Relaxed structures from a DFT study of these cases:
- a Si dangling bond (backed by three Si) with added OH near the interface of nitrided SiO2 on Si(001)
- a Si dangling bond (backed by three Si) near the interface of nitrided SiO2 on Si(001)

They can include metastable forms and reference structures, such as a clean host or a free molecule. Learned potentials proposed many of the starting structures, and made any amorphous part.

A periodic cell (H5N9O80Si169), relaxed in r2SCAN:
263
Lattice="12.1738 0 0 0 12.1738 0 0.1774 0.0424 29.7856" pbc="T T T"
O 0.749 5.765 0.132
O 4.867 9.844 0.168
O 7.22 2.59 0.306
Si 10.701 11.718 0.334
Si 1.618 0.287 0.369
Si 8.769 3.045 0.558
O 1.291 3.406 0.641
Si 4.036 5.38 0.554
Si 10.771 7.876 0.596
Si 6.365 10.362 0.611
Si 5.786 1.912 0.668
Si 8.49 6.995 0.73
Si 3.42 9.277 0.722
Si 0.078 6.337 1.56
Si 9.796 1.256 1.735
Si 1.415 2.206 1.75
Si 10.947 9.872 1.809
Si 4.858 3.662 1.904
Si 8.614 4.962 1.885
Si 3.759 7.289 1.875
Si 7.351 8.642 1.907
Si 6.108 0.034 2.002
Si 2.423 10.934 1.968
Si 11.646 1.839 3.103
Si 10.562 5.439 3.092
Si 1.842 6.754 3.125
Si 8.03 0.615 3.219
Si 6.741 4.322 3.199
Si 5.558 7.918 3.245
Si 9.169 9.284 3.247
Si 0.598 10.301 3.247
Si 3.082 2.969 3.253
Si 4.244 11.641 3.301
Si 9.859 7.326 4.448
Si 0.038 0.024 4.533
Si 7.381 2.473 4.535
Si 11.057 3.647 4.524
Si 2.432 4.882 4.488
Si 6.15 6.105 4.602
Si 1.254 8.505 4.588
Si 4.9 9.759 4.572
Si 3.703 1.245 4.691
Si 8.581 11.027 4.662
Si 9.209 3.079 5.893
Si 0.663 4.277 5.915
Si 4.271 5.488 5.884
Si 8.027 6.723 5.871
Si 11.604 7.917 5.922
Si 3.087 9.135 5.931
Si 6.725 10.379 5.942
Si 1.838 0.62 5.957
Si 5.576 1.861 5.952
Si 10.431 11.613 5.963
Si 6.142 0.023 7.31
Si 9.805 1.268 7.289
Si 1.262 2.469 7.296
Si 4.918 3.691 7.279
Si 8.601 4.908 7.264
Si 0.047 6.099 7.281
Si 3.693 7.303 7.28
Si 7.376 8.534 7.258
Si 11.021 9.752 7.289
Si 2.471 10.958 7.292
Si 7.984 0.629 8.64
Si 3.094 3.071 8.648
Si 6.753 4.315 8.624
Si 5.539 7.916 8.621
Si 9.185 9.151 8.639
Si 4.301 11.581 8.644
Si 11.618 1.87 8.66
Si 10.407 5.515 8.651
Si 1.871 6.707 8.651
Si 0.667 10.34 8.664
Si 12.229 0.016 9.988
Si 3.685 1.233 9.992
Si 7.367 2.47 9.965
Si 11.027 3.705 10.008
Si 2.507 4.902 10.027
Si 6.152 6.125 10.023
Si 9.788 7.335 10.023
Si 1.26 8.514 10.037
Si 4.904 9.737 9.991
Si 8.579 10.971 10
Si 5.529 1.857 11.301
Si 9.189 3.096 11.327
Si 6.735 10.349 11.334
Si 10.415 11.576 11.346
Si 1.871 0.606 11.365
Si 0.679 4.29 11.379
Si 4.329 5.544 11.407
Si 7.972 6.724 11.401
Si 11.6 7.934 11.408
Si 3.086 9.125 11.392
Si 9.822 1.266 12.638
Si 6.083 12.187 12.636
Si 1.306 2.447 12.709
Si 4.988 3.68 12.683
Si 8.587 4.876 12.747
Si 7.341 8.557 12.748
Si 2.422 10.938 12.746
Si 12.22 6.096 12.757
Si 3.713 7.36 12.831
Si 10.995 9.78 12.765
Si 7.941 0.672 13.882
Si 11.647 1.817 14.041
Si 3.182 3.058 14.01
Si 4.273 11.548 14.031
Si 6.774 4.253 14.119
Si 10.419 5.42 14.125
Si 1.83 6.734 14.15
Si 9.158 9.188 14.104
Si 5.569 7.984 14.201
Si 0.612 10.358 14.194
Si 8.517 11.132 15.319
Si 3.749 1.222 15.354
Si 7.387 2.375 15.402
Si 2.527 4.841 15.371
Si 9.794 7.292 15.376
Si 12.189 0.053 15.531
Si 11.05 3.572 15.489
Si 6.169 6.053 15.497
Si 1.185 8.527 15.598
Si 4.966 9.887 15.56
Si 1.873 0.917 16.735
Si 5.699 1.305 16.663
Si 9.376 2.415 16.67
Si 0.885 3.866 16.713
Si 4.178 5.821 16.726
Si 7.939 6.977 16.726
Si 6.611 11.242 16.71
Si 10.115 12.177 16.693
Si 3.191 8.892 16.808
Si 11.384 8.075 16.885
H 10.794 9.442 16.946
O 3.709 7.357 17.03
O 7.265 8.494 17.019
O 1.393 2.402 17.279
O 0.724 4.882 17.978
O 2.338 12.143 17.993
O 5.22 1.902 18.111
O 9.065 3.219 18.119
O 4.25 5.175 18.226
N 9.967 11.348 18.25
O 0.422 10.479 18.383
N 7.186 10.809 18.372
Si 7.049 9.103 18.523
N 3.013 9.483 18.453
H 5.811 2.328 18.747
Si 1.964 10.797 18.817
Si 8.426 6.691 19.022
O 5.575 8.72 19.03
Si 8.48 11.666 19.105
Si 11.207 7.472 19.241
Si 11.208 10.584 19.211
O 8.201 1.101 19.291
O 8.143 8.282 19.42
Si 8.432 2.697 19.516
Si 0.853 5.226 19.55
O 7.164 5.837 19.552
Si 4.08 8.738 19.616
Si 3.822 5.59 19.738
N 9.963 6.21 19.682
O 0.444 6.797 19.729
O 6.931 3.283 19.868
O 3.726 7.192 19.965
O 2.355 4.979 20.086
N 10.979 9.023 20.053
O 11.898 4.353 20.318
O 1.972 11.038 20.415
O 11.348 11.708 20.396
Si 6.561 4.732 20.548
O 8.768 11.161 20.624
Si 10.379 4.811 20.716
O 4.963 4.907 20.676
N 9.41 3.304 20.813
O 4.058 9.628 20.977
Si 10.1 11.676 21.432
Si 2.925 10.585 21.64
Si 10.748 9.014 21.789
O 7.349 4.971 21.943
O 9.843 0.9 22.105
O 9.44 8.185 22.245
Si 9.32 2.4 22.327
O 10.484 5.348 22.263
O 3.48 11.951 22.297
O 10.496 10.494 22.434
O 12.052 8.467 22.586
O 2.173 9.716 22.765
O 7.852 2.236 23.035
O 5.849 0.513 23.081
O 10.386 3.014 23.358
Si 7.057 5.635 23.391
Si 10.994 4.494 23.549
O 5.46 5.522 23.472
O 7.445 7.201 23.535
Si 4.31 0.325 23.556
O 0.428 4.446 23.61
Si 0.957 9.106 23.614
Si 8.752 8.156 23.723
Si 6.991 1.226 23.989
O 2.906 5.237 24
O 3.858 1.779 24.151
O 8.396 9.638 24.304
O 7.803 4.769 24.539
O 7.925 0.066 24.567
Si 4.378 5.43 24.639
O 1.441 7.91 24.588
O 0.373 10.268 24.563
Si 1.581 4.642 24.715
H 9.669 7.518 24.661
O 4.158 11.404 24.74
O 10.382 5.037 24.938
O 10.293 11.442 25.086
O 6.19 1.955 25.237
Si 8.738 10.986 25.153
Si 4.632 2.459 25.437
O 1.883 3.293 25.546
O 4.668 4.082 25.493
O 4.518 6.791 25.5
Si 8.979 4.632 25.652
Si 11.668 10.912 25.74
O 1.11 5.654 25.861
O 5.36 9.392 25.886
Si 0.903 7.227 25.954
Si 4.359 10.655 26.142
O 11.505 7.439 26.217
O 9.054 3.13 26.253
Si 5.263 7.866 26.46
O 0.36 12.049 26.487
O 2.978 10.007 26.71
O 8.366 10.755 26.708
O 6.741 7.359 26.792
N 3.775 2.042 26.896
O 8.705 5.639 26.863
O 11.264 9.876 26.906
Si 2.291 2.93 27.074
O 1.696 7.784 27.233
O 9.218 8.187 27.245
Si 10.815 8.396 27.317
O 4.857 11.746 27.25
O 10.798 1.48 27.475
Si 8.145 7.006 27.487
Si 9.395 2.257 27.585
O 1.153 2.019 27.732
Si 2.866 8.743 27.732
Si 12.246 0.839 27.761
H 7.266 1.338 27.788
O 4.296 7.96 27.761
N 8.232 1.041 27.852
Si 4.212 0.845 28.047
O 2.341 4.242 28.05
Si 8.444 11.542 28.122
O 9.54 3.306 28.832
O 11.345 8.08 28.797
O 9.865 11.322 28.897
O 2.949 0.412 28.969
O 5.349 1.48 29.008
O 7.297 10.846 29.026
O 7.93 6.801 29.061
H 5.12 5.621 29.177
O 2.561 9.192 29.24
N 0.215 0.103 29.344
Si 2.094 4.696 29.606

A periodic cell (H5N9O80Si169), relaxed in HSE06:
263
Lattice="12.1738 0 0 0 12.1738 0 0.1774 0.0424 29.7856" pbc="T T T"
O 0.735 5.749 0.161
O 4.876 9.831 0.188
O 7.215 2.587 0.337
Si 10.701 11.728 0.344
Si 1.613 0.293 0.379
Si 8.762 3.044 0.577
Si 4.019 5.373 0.579
Si 10.765 7.878 0.617
Si 6.368 10.36 0.627
Si 5.78 1.912 0.683
O 1.283 3.395 0.666
Si 3.425 9.271 0.731
Si 8.494 6.988 0.752
Si 0.069 6.334 1.579
Si 9.792 1.257 1.752
Si 1.408 2.199 1.774
Si 10.941 9.879 1.819
Si 4.853 3.659 1.923
Si 8.61 4.958 1.907
Si 3.751 7.286 1.893
Si 7.349 8.638 1.919
Si 6.1 0.032 2.016
Si 2.42 10.931 1.969
Si 11.639 1.838 3.12
Si 10.557 5.438 3.107
Si 1.834 6.755 3.14
Si 8.025 0.612 3.229
Si 6.735 4.32 3.214
Si 3.078 2.965 3.269
Si 5.554 7.915 3.255
Si 9.166 9.284 3.255
Si 0.596 10.301 3.253
Si 4.235 11.639 3.31
Si 0.034 0.021 4.541
Si 7.377 2.47 4.544
Si 11.053 3.647 4.536
Si 2.427 4.881 4.497
Si 9.854 7.327 4.453
Si 6.145 6.103 4.612
Si 1.248 8.506 4.597
Si 4.894 9.758 4.577
Si 3.698 1.24 4.702
Si 8.575 11.024 4.67
Si 9.204 3.078 5.899
Si 0.66 4.275 5.923
Si 4.266 5.487 5.89
Si 8.024 6.722 5.875
Si 11.598 7.917 5.927
Si 3.083 9.133 5.936
Si 6.719 10.377 5.946
Si 1.833 0.617 5.964
Si 5.572 1.857 5.958
Si 10.427 11.609 5.968
Si 6.138 0.02 7.313
Si 9.802 1.266 7.291
Si 1.258 2.466 7.3
Si 4.913 3.688 7.281
Si 8.597 4.907 7.266
Si 0.043 6.099 7.283
Si 3.689 7.301 7.283
Si 7.371 8.532 7.259
Si 11.016 9.75 7.292
Si 2.468 10.955 7.295
Si 7.981 0.627 8.639
Si 3.091 3.068 8.649
Si 6.748 4.313 8.624
Si 10.403 5.513 8.65
Si 5.535 7.914 8.62
Si 9.179 9.148 8.638
Si 4.298 11.578 8.644
Si 11.614 1.868 8.66
Si 1.867 6.705 8.651
Si 0.663 10.336 8.664
Si 3.682 1.23 9.989
Si 7.364 2.468 9.961
Si 11.024 3.703 10.005
Si 2.504 4.9 10.025
Si 6.147 6.122 10.02
Si 9.783 7.332 10.019
Si 1.256 8.51 10.034
Si 4.9 9.734 9.987
Si 8.575 10.968 9.996
Si 12.227 12.187 9.983
Si 5.527 1.854 11.295
Si 9.186 3.095 11.32
Si 6.731 10.346 11.326
Si 10.413 11.572 11.337
Si 1.868 0.602 11.358
Si 0.676 4.288 11.374
Si 4.324 5.542 11.402
Si 7.968 6.72 11.395
Si 11.595 7.93 11.401
Si 3.082 9.121 11.385
Si 9.82 1.263 12.624
Si 6.08 12.183 12.626
Si 1.305 2.444 12.699
Si 4.986 3.676 12.675
Si 8.583 4.873 12.74
Si 12.214 6.095 12.75
Si 7.338 8.555 12.737
Si 2.419 10.934 12.735
Si 3.709 7.357 12.823
Si 10.993 9.777 12.753
Si 7.941 0.668 13.866
Si 11.644 1.812 14.023
Si 3.181 3.054 13.999
Si 4.271 11.542 14.018
Si 6.772 4.249 14.109
Si 10.414 5.419 14.118
Si 1.825 6.733 14.139
Si 9.157 9.183 14.089
Si 5.567 7.981 14.188
Si 0.609 10.353 14.18
Si 3.747 1.214 15.339
Si 8.522 11.129 15.298
Si 7.387 2.366 15.385
Si 2.522 4.838 15.354
Si 9.788 7.295 15.367
Si 12.188 0.051 15.509
Si 11.046 3.563 15.47
Si 6.167 6.054 15.481
Si 4.966 9.882 15.544
Si 1.182 8.527 15.588
Si 5.702 1.29 16.638
Si 1.869 0.911 16.717
Si 9.375 2.404 16.652
Si 0.881 3.857 16.693
Si 4.172 5.825 16.703
Si 7.93 6.98 16.716
Si 6.619 11.232 16.685
Si 10.117 12.174 16.672
Si 3.19 8.894 16.796
Si 11.376 8.087 16.872
H 10.791 9.457 16.926
O 3.706 7.36 17.001
O 7.245 8.489 17.011
O 1.388 2.393 17.252
O 0.718 4.868 17.957
O 2.325 12.136 17.974
O 5.227 1.883 18.085
O 9.07 3.208 18.099
O 4.242 5.181 18.201
N 9.975 11.351 18.228
N 7.197 10.808 18.343
N 3.015 9.484 18.441
O 0.425 10.462 18.38
Si 7.045 9.107 18.511
H 5.815 2.305 18.723
Si 1.964 10.795 18.808
Si 8.423 6.691 19.01
O 5.574 8.749 19.034
Si 8.487 11.669 19.078
Si 11.198 7.472 19.225
Si 11.205 10.578 19.194
O 8.208 1.102 19.268
O 8.134 8.278 19.402
Si 8.434 2.697 19.497
Si 0.847 5.225 19.524
O 7.175 5.828 19.545
Si 4.076 8.741 19.608
Si 3.82 5.592 19.713
N 9.961 6.212 19.667
O 0.436 6.793 19.695
O 6.933 3.279 19.848
O 3.735 7.191 19.941
N 10.967 9.02 20.04
O 2.35 4.989 20.058
O 11.894 4.356 20.295
O 1.983 11.047 20.402
O 11.351 11.701 20.375
Si 6.559 4.725 20.532
O 4.961 4.903 20.644
O 8.772 11.166 20.595
Si 10.38 4.811 20.701
N 9.405 3.31 20.797
O 4.037 9.613 20.978
Si 10.101 11.681 21.403
Si 2.914 10.58 21.636
Si 10.733 9.024 21.776
O 7.327 4.962 21.937
O 9.85 0.909 22.064
O 10.494 5.339 22.248
O 9.425 8.203 22.242
Si 9.32 2.399 22.308
O 3.477 11.935 22.306
O 10.483 10.505 22.412
O 12.033 8.484 22.577
O 2.148 9.722 22.756
O 7.859 2.219 23.025
O 5.84 0.515 23.074
O 10.386 3.009 23.338
Si 7.046 5.634 23.381
Si 10.988 4.487 23.541
O 5.449 5.534 23.464
O 7.447 7.195 23.524
Si 4.308 0.313 23.561
O 0.42 4.445 23.63
Si 0.932 9.121 23.61
Si 8.741 8.163 23.718
Si 6.985 1.222 23.98
O 2.899 5.251 24.007
O 3.846 1.76 24.162
O 8.374 9.637 24.314
O 7.785 4.767 24.533
O 7.904 0.06 24.57
Si 4.376 5.433 24.635
O 1.398 7.926 24.59
O 0.355 10.286 24.557
Si 1.578 4.654 24.725
H 9.665 7.532 24.653
O 4.176 11.392 24.746
O 10.356 5.03 24.919
O 10.27 11.431 25.09
O 6.181 1.957 25.221
Si 8.716 10.984 25.162
Si 4.625 2.457 25.433
O 4.665 4.077 25.473
O 4.533 6.784 25.504
O 1.891 3.312 25.559
Si 8.96 4.633 25.646
Si 11.645 10.908 25.742
O 1.115 5.671 25.866
O 5.354 9.389 25.913
Si 0.883 7.238 25.961
O 11.487 7.418 26.244
Si 4.359 10.658 26.156
O 9.045 3.143 26.27
Si 5.254 7.861 26.477
O 0.323 12.043 26.502
O 2.979 10.014 26.724
O 8.353 10.77 26.721
O 8.683 5.646 26.849
O 6.724 7.363 26.84
N 3.779 2.057 26.904
O 11.251 9.858 26.896
Si 2.29 2.935 27.083
O 1.673 7.813 27.231
O 9.205 8.182 27.257
Si 10.801 8.388 27.331
O 4.841 11.758 27.259
O 10.798 1.508 27.492
Si 8.137 7.001 27.504
Si 9.391 2.272 27.601
O 1.156 2.008 27.716
Si 2.856 8.749 27.737
Si 12.235 0.845 27.768
H 7.269 1.348 27.804
O 4.269 7.945 27.76
N 8.233 1.051 27.867
Si 4.207 0.86 28.058
O 2.328 4.231 28.078
Si 8.444 11.553 28.136
O 11.321 8.09 28.816
O 9.526 3.312 28.853
O 9.868 11.34 28.905
O 2.947 0.439 28.987
O 5.343 1.488 29.023
O 7.954 6.779 29.078
O 7.309 10.857 29.054
H 5.098 5.619 29.202
O 2.569 9.19 29.249
N 0.211 0.118 29.355
Si 2.079 4.685 29.632
